Relaxed structures: Pa-3 MgTe2(100) on Pnna GeAsSe(001)

2 cells of MgTe2(100) on 2 of GeAsSe(001), with [01-1] along [100]; the film is strained by +2.3% and +2.2% in the plane and −1.3% along its normal. The learned potential PET-MAD placed the film on the substrate, for up to three pairs of terminations. DFT then relaxed up to 6 Å on each side of the interface, with the rest of the substrate held and the rest of the film rigid, and the same atoms of each slab alone.

The interface (32 As, 32 Ge, 28 Mg, 32 Se and 56 Te atoms), relaxed in r2SCAN+rVV10:
180
Lattice="10.1823 0 0 0 10.1889 0 0 0 60.48" pbc="T T F"
Se 4.739 1.583 7.056
Se 9.83 1.583 7.056
Se 2.9 8.609 7.054
Se 7.992 8.609 7.054
As 2.148 4.232 7.332
As 7.239 4.232 7.332
As 0.402 5.965 7.33
As 5.493 5.965 7.33
Ge 3.823 0 8.538
Ge 8.914 0 8.538
Ge 1.03 2.556 8.73
Ge 6.122 2.556 8.73
Ge 1.521 7.64 8.732
Ge 6.612 7.64 8.732
Ge 3.821 5.096 8.934
Ge 8.912 5.096 8.934
As 2.145 0.879 10.13
As 7.237 0.879 10.13
As 0.406 9.315 10.136
As 5.497 9.315 10.136
Se 4.718 3.491 10.41
Se 9.809 3.491 10.41
Se 2.925 6.698 10.409
Se 8.016 6.698 10.409
Se 2.181 3.502 13.033
Se 7.272 3.502 13.033
Se 0.365 6.687 13.033
Se 5.456 6.687 13.033
As 4.691 0.873 13.268
As 9.783 0.873 13.268
As 2.945 9.316 13.268
As 8.037 9.316 13.268
Ge 1.273 5.094 14.519
Ge 6.364 5.094 14.519
Ge 3.595 2.547 14.694
Ge 8.687 2.547 14.694
Ge 4.041 7.642 14.694
Ge 9.133 7.642 14.694
Ge 1.273 0 14.87
Ge 6.364 0 14.87
As 4.691 4.222 16.121
As 9.783 4.222 16.121
As 2.945 5.967 16.121
As 8.037 5.967 16.121
Se 2.181 1.592 16.356
Se 7.272 1.592 16.356
Se 0.365 8.597 16.356
Se 5.456 8.597 16.356
Se 4.726 1.592 18.955
Se 9.818 1.592 18.955
Se 2.91 8.597 18.955
Se 8.002 8.597 18.955
As 2.146 4.222 19.189
As 7.237 4.222 19.189
As 0.4 5.967 19.189
As 5.491 5.967 19.189
Ge 3.818 0 20.44
Ge 8.909 0 20.44
Ge 1.05 2.547 20.616
Ge 6.141 2.547 20.616
Ge 1.496 7.642 20.616
Ge 6.587 7.642 20.616
Ge 3.818 5.094 20.791
Ge 8.909 5.094 20.791
As 2.146 0.873 22.042
As 7.237 0.873 22.042
As 0.4 9.316 22.042
As 5.491 9.316 22.042
Se 4.726 3.502 22.277
Se 9.818 3.502 22.277
Se 2.91 6.687 22.277
Se 8.002 6.687 22.277
Se 0.379 6.658 24.818
Se 7.288 3.449 24.898
Se 2.2 3.488 24.886
Se 5.467 6.711 24.881
As 2.978 9.311 25.144
As 8.016 9.318 25.137
As 4.717 0.863 25.207
As 9.77 0.857 25.153
Ge 1.27 5.093 26.344
Ge 6.357 5.073 26.331
Ge 9.14 7.606 26.477
Ge 3.578 2.546 26.579
Ge 8.689 2.534 26.59
Ge 4.053 7.628 26.57
Ge 1.28 10.163 26.715
Ge 6.391 10.158 26.805
As 8.028 5.964 27.916
As 4.701 4.228 27.957
As 9.792 4.245 27.969
As 2.938 5.956 27.971
Se 0.42 8.487 28.144
Se 2.096 1.616 28.209
Se 7.306 1.569 28.281
Se 5.452 8.556 28.263
Te 8.516 8.582 30.89
Te 2.341 9.712 30.935
Te 3.453 3.489 30.991
Te 7.372 4.628 30.954
Mg 10.008 0.728 31.934
Mg 4.689 0.966 31.965
Mg 4.888 5.885 31.987
Mg 9.754 6.104 31.958
Te 7.346 2.265 32.433
Te 1.068 3.427 32.425
Te 2.257 7.364 32.431
Te 6.202 8.531 32.447
Te 3.56 0.83 34.545
Te 4.746 4.733 34.55
Te 8.651 5.928 34.547
Te 9.843 9.833 34.539
Mg 7.301 3.321 35.23
Mg 2.143 3.384 35.227
Mg 2.212 8.418 35.229
Mg 7.247 8.482 35.236
Te 9.833 1.964 36.05
Te 4.742 7.059 36.05
Te 5.883 0.823 36.051
Te 0.792 5.917 36.051
Te 3.339 3.367 37.968
Te 7.279 4.516 37.964
Te 8.43 8.462 37.968
Te 2.188 9.61 37.964
Mg 9.825 0.817 38.746
Mg 4.734 5.911 38.746
Mg 4.735 0.816 38.752
Mg 9.826 5.91 38.752
Te 7.284 2.222 39.524
Te 1.042 3.363 39.525
Te 2.192 7.317 39.524
Te 6.133 8.457 39.525
Te 3.589 0.822 41.444
Te 4.738 4.766 41.442
Te 8.68 5.917 41.444
Te 9.83 9.861 41.442
Mg 2.193 3.372 42.219
Mg 7.287 3.367 42.221
Mg 2.196 8.461 42.221
Mg 7.284 8.467 42.219
Te 5.883 0.823 43.004
Te 9.833 1.964 43.002
Te 0.792 5.917 43.004
Te 4.742 7.059 43.002
Te 3.339 3.367 44.92
Te 7.279 4.516 44.916
Te 8.43 8.462 44.92
Te 2.188 9.61 44.916
Mg 4.735 0.816 45.704
Mg 9.825 0.817 45.698
Mg 4.734 5.911 45.698
Mg 9.826 5.91 45.704
Te 7.284 2.222 46.476
Te 1.042 3.363 46.477
Te 2.192 7.317 46.476
Te 6.133 8.457 46.477
Te 3.589 0.822 48.397
Te 4.738 4.766 48.394
Te 8.68 5.917 48.397
Te 9.83 9.861 48.394
Mg 2.247 3.36 49.204
Mg 7.276 3.421 49.206
Mg 2.185 8.515 49.206
Mg 7.338 8.454 49.204
Te 5.93 0.833 49.874
Te 9.844 2.014 49.872
Te 0.839 5.928 49.874
Te 4.753 7.108 49.872
Te 3.276 3.308 52.018
Te 7.22 4.449 52.02
Te 8.367 8.402 52.018
Te 2.128 9.543 52.02
Mg 4.801 0.693 52.438
Mg 9.699 0.888 52.439
Mg 9.893 5.787 52.438
Mg 4.608 5.982 52.439
Te 7.214 2.067 53.471
Te 0.89 3.3 53.472
Te 2.123 7.161 53.471
Te 5.981 8.394 53.472

The strained slab of Pa-3 MgTe2(100) alone (28 Mg and 56 Te atoms), relaxed in r2SCAN+rVV10:
84
Lattice="10.1823 0 0 0 10.1889 0 0 0 35.84" pbc="T T F"
Te 3.521 3.463 6.667
Te 7.392 4.681 6.668
Te 8.614 8.556 6.667
Te 2.302 9.776 6.669
Mg 9.998 0.767 7.704
Mg 4.698 0.973 7.704
Mg 4.907 5.863 7.703
Mg 9.79 6.066 7.703
Te 7.38 2.299 8.122
Te 1.142 3.448 8.122
Te 2.288 7.395 8.123
Te 6.233 8.545 8.122
Te 3.574 0.824 10.267
Te 4.749 4.742 10.268
Te 8.666 5.919 10.266
Te 9.84 9.836 10.27
Mg 7.315 3.335 10.936
Mg 2.163 3.395 10.938
Mg 2.224 8.429 10.936
Mg 7.254 8.49 10.938
Te 5.909 0.843 11.753
Te 9.859 1.984 11.751
Te 0.818 5.937 11.753
Te 4.768 7.079 11.751
Te 3.365 3.387 13.669
Te 7.305 4.536 13.665
Te 8.456 8.482 13.669
Te 2.214 9.63 13.665
Mg 9.851 0.837 14.447
Mg 4.76 5.931 14.447
Mg 4.761 0.836 14.453
Mg 9.852 5.93 14.453
Te 7.309 2.242 15.225
Te 1.068 3.383 15.226
Te 2.218 7.337 15.225
Te 6.159 8.477 15.226
Te 3.615 0.842 17.146
Te 4.764 4.786 17.143
Te 8.706 5.937 17.146
Te 9.855 9.88 17.143
Mg 2.219 3.392 17.92
Mg 7.313 3.387 17.922
Mg 2.222 8.481 17.922
Mg 7.31 8.486 17.92
Te 5.909 0.843 18.705
Te 9.859 1.984 18.703
Te 0.818 5.937 18.705
Te 4.768 7.079 18.703
Te 3.365 3.387 20.622
Te 7.305 4.536 20.617
Te 8.456 8.482 20.622
Te 2.214 9.63 20.617
Mg 4.761 0.836 21.405
Mg 9.851 0.837 21.399
Mg 4.76 5.931 21.399
Mg 9.852 5.93 21.405
Te 7.309 2.242 22.178
Te 1.068 3.383 22.178
Te 2.218 7.337 22.178
Te 6.159 8.477 22.178
Te 3.615 0.842 24.098
Te 4.764 4.786 24.096
Te 8.706 5.937 24.098
Te 9.855 9.88 24.096
Mg 2.273 3.38 24.905
Mg 7.302 3.441 24.907
Mg 2.211 8.535 24.907
Mg 7.364 8.474 24.905
Te 5.955 0.853 25.575
Te 9.87 2.034 25.573
Te 0.864 5.947 25.575
Te 4.779 7.128 25.573
Te 3.301 3.328 27.719
Te 7.245 4.469 27.721
Te 8.392 8.422 27.719
Te 2.154 9.563 27.721
Mg 4.827 0.713 28.139
Mg 9.725 0.908 28.14
Mg 9.918 5.807 28.139
Mg 4.634 6.002 28.14
Te 7.24 2.087 29.172
Te 0.916 3.32 29.174
Te 2.149 7.181 29.172
Te 6.007 8.414 29.174
